Relaxed surfaces of Y3Ru2Ga9 (Immm)

Miller indices refer to the conventional cell with roughly a = 4.3 Å, b = 9.5 Å, c = 12.5 Å. A slab's termination, or an adsorbate's site, needn't be the most stable one. Unless it was free, the lattice is the bulk crystal's, which may come from another functional.

A (001) slab (18 Ga, 4 Ru and 6 Y atoms), relaxed in r2SCAN:
28
Lattice="4.2018 0 0 0 9.4085 0 0 0 26.5111" pbc="T T F"
Y 0 0 7.705
Ga 2.101 2.037 8.196
Ga 2.101 7.372 8.196
Ga 0 3.414 8.413
Ga 0 5.995 8.413
Ga 2.101 0 10.002
Y 2.101 4.704 10.127
Ru 0 1.62 10.192
Ru 0 7.789 10.192
Ga 2.101 2.018 11.72
Ga 2.101 7.391 11.72
Ga 0 3.424 12.067
Ga 0 5.985 12.067
Y 0 0 12.618
Y 2.101 4.704 13.893
Ga 2.101 1.28 14.444
Ga 2.101 8.128 14.444
Ga 0 2.686 14.791
Ga 0 6.722 14.791
Ru 2.101 3.085 16.319
Ru 2.101 6.324 16.319
Y 0 0 16.384
Ga 0 4.704 16.509
Ga 2.101 1.29 18.099
Ga 2.101 8.118 18.099
Ga 0 2.668 18.315
Ga 0 6.741 18.315
Y 2.101 4.704 18.806

A (011) slab (18 Ga, 4 Ru and 6 Y atoms), relaxed in r2SCAN with the first 10 atoms held:
28
Lattice="4.2018 0 0 2.1009 7.811 0 0 0 29.3096" pbc="T T F"
Ga 4.202 4.584 12.173
Ru 2.101 6.133 12.843
Y 4.202 1.297 13.03
Ga 2.101 3.538 13.114
Ga 4.202 7.203 14.149
Ga 2.101 1.994 15.161
Y 4.202 4.289 15.287
Ga 2.101 6.584 15.413
Ga 4.202 1.376 16.425
Ga 2.101 5.041 17.459
Ga 4.202 0.157 7.65
Y 2.101 2.105 7.915
Ga 4.202 4.454 7.884
Ga 4.202 6.971 8.73
Ga 4.202 2.917 9.987
Y 2.101 5.174 10.016
Ru 4.202 0.344 10.242
Ga 2.101 1.857 10.941
Ga 4.202 7.119 11.466
Y 4.202 7.271 17.55
Ru 2.101 2.466 17.734
Ga 4.202 3.961 18.352
Ga 4.202 1.42 18.982
Ga 2.101 6.627 19.724
Ru 2.101 0.519 20.3
Y 2.101 3.408 20.525
Ga 4.202 5.693 20.769
Ga 4.202 0.936 21.552

A (123) slab (45 Ga, 10 Ru and 15 Y atoms), relaxed in r2SCAN:
70
Lattice="8.0886 0 0 -3.2892 12.1787 0 0 0 26.8782" pbc="T T F"
Ga 0.359 8.444 7.685
Ga 0.556 10.977 7.84
Ga 7.644 0.018 7.97
Y -0.697 5.567 8.224
Ru 5.367 0.817 8.278
Ga 2.463 4.442 8.326
Ga 4.89 3.505 8.391
Y 3.226 9.533 8.483
Y 2.494 1.419 8.611
Ga 7.27 2.445 8.624
Ga -2.16 8.146 8.593
Ga 1.999 6.811 8.916
Ru 4.544 5.989 8.969
Ga -1.947 10.679 9.011
Ga 1.544 11.523 10.209
Ga 0.847 3.354 10.314
Ga 4.871 1.905 10.516
Ru 6.487 4.087 10.591
Y 0.347 8.802 10.733
Ga 3.555 7.598 10.834
Ga 6.045 6.746 10.916
Y 7.672 0.542 11.007
Ga 0.389 5.752 11.036
Y 3.588 4.574 11.219
Ru -2.51 9.321 11.289
Ga -0.929 11.451 11.307
Ga 3.074 9.984 11.531
Ga 2.338 1.771 11.682
Ga 5.993 2.576 12.658
Ga 1.936 6.589 12.827
Ga 5.961 5.105 13.018
Ru -0.573 7.281 13.069
Y 1.467 11.993 13.218
Ga 4.646 10.781 13.344
Y 0.657 3.792 13.439
Ga -0.987 9.881 13.439
Ga 1.468 8.981 13.535
Y 4.647 7.769 13.661
Ru 1.887 0.302 13.809
Ga 3.442 2.478 13.86
Ga 7.467 0.995 14.051
Ga 3.411 5.007 14.22
Ga -1.023 5.813 15.196
Ga 3.04 9.778 15.347
Ga -1.046 8.311 15.571
Ru 0.535 10.441 15.589
Y 5.815 3.01 15.66
Ga 0.926 1.832 15.842
Y 1.731 7.041 15.871
Ga 3.358 0.837 15.962
Ga 2.559 12.164 16.044
Y -2.321 10.96 16.145
Ru 2.916 3.496 16.287
Ga 4.532 5.678 16.363
Ga 0.467 4.229 16.564
Ga 4.57 8.239 16.669
Ru 4.859 1.594 17.91
Ga -0.028 9.083 17.867
Ga 7.405 0.773 17.962
Ga 2.133 5.139 18.254
Y -1.179 6.164 18.267
Ga 0.185 11.616 18.285
Y 2.889 10.229 18.395
Ga 4.513 4.078 18.487
Ga 6.94 3.142 18.552
Ru 4.036 6.767 18.6
Y 2.012 2.016 18.654
Ga 1.76 7.565 18.908
Ga 5.558 8.785 19.038
Ga -2.334 11.318 19.193

A (100) slab (45 Ga, 10 Ru and 15 Y atoms), relaxed in r2SCAN:
70
Lattice="9.4085 0 0 0 12.4711 0 0 0 23.7036" pbc="T T F"
Ga 2.561 1.54 7.432
Ga 6.847 1.54 7.432
Ga 3.247 4.278 7.391
Ga 6.162 4.278 7.391
Ga 3.247 8.193 7.391
Ga 6.162 8.193 7.391
Ga 2.561 10.931 7.432
Ga 6.847 10.931 7.432
Y 0 3.889 7.583
Y 0 8.582 7.583
Y 0 0 7.755
Ga 4.704 0 7.888
Ru 1.793 6.236 7.88
Ru 7.615 6.236 7.88
Y 4.704 2.488 9.639
Y 4.704 6.236 9.567
Y 4.704 9.984 9.639
Ga 1.321 1.925 9.691
Ga 8.087 1.925 9.691
Ga 1.321 10.546 9.691
Ga 8.087 10.546 9.691
Ru 3.06 0 9.843
Ru 6.349 0 9.843
Ga 2.06 4.55 9.763
Ga 7.349 4.55 9.763
Ga 0 6.236 9.791
Ga 2.06 7.921 9.763
Ga 7.349 7.921 9.763
Y 0 0 11.852
Ga 4.704 0 11.852
Ga 2.672 1.696 11.852
Ga 6.737 1.696 11.852
Y 0 3.741 11.852
Ga 3.437 4.333 11.852
Ga 5.971 4.333 11.852
Ru 1.636 6.236 11.852
Ru 7.773 6.236 11.852
Ga 3.437 8.138 11.852
Ga 5.971 8.138 11.852
Y 0 8.73 11.852
Ga 2.672 10.775 11.852
Ga 6.737 10.775 11.852
Ru 3.06 0 13.86
Ru 6.349 0 13.86
Ga 2.06 4.55 13.94
Ga 7.349 4.55 13.94
Ga 0 6.236 13.913
Ga 2.06 7.921 13.94
Ga 7.349 7.921 13.94
Ga 1.321 1.925 14.013
Ga 8.087 1.925 14.013
Ga 1.321 10.546 14.013
Ga 8.087 10.546 14.013
Y 4.704 2.488 14.065
Y 4.704 6.236 14.136
Y 4.704 9.984 14.065
Ga 4.704 0 15.815
Ru 1.793 6.236 15.824
Ru 7.615 6.236 15.824
Y 0 0 15.949
Y 0 3.889 16.12
Y 0 8.582 16.12
Ga 2.561 1.54 16.272
Ga 6.847 1.54 16.272
Ga 3.247 4.278 16.312
Ga 6.162 4.278 16.312
Ga 3.247 8.193 16.312
Ga 6.162 8.193 16.312
Ga 2.561 10.931 16.272
Ga 6.847 10.931 16.272
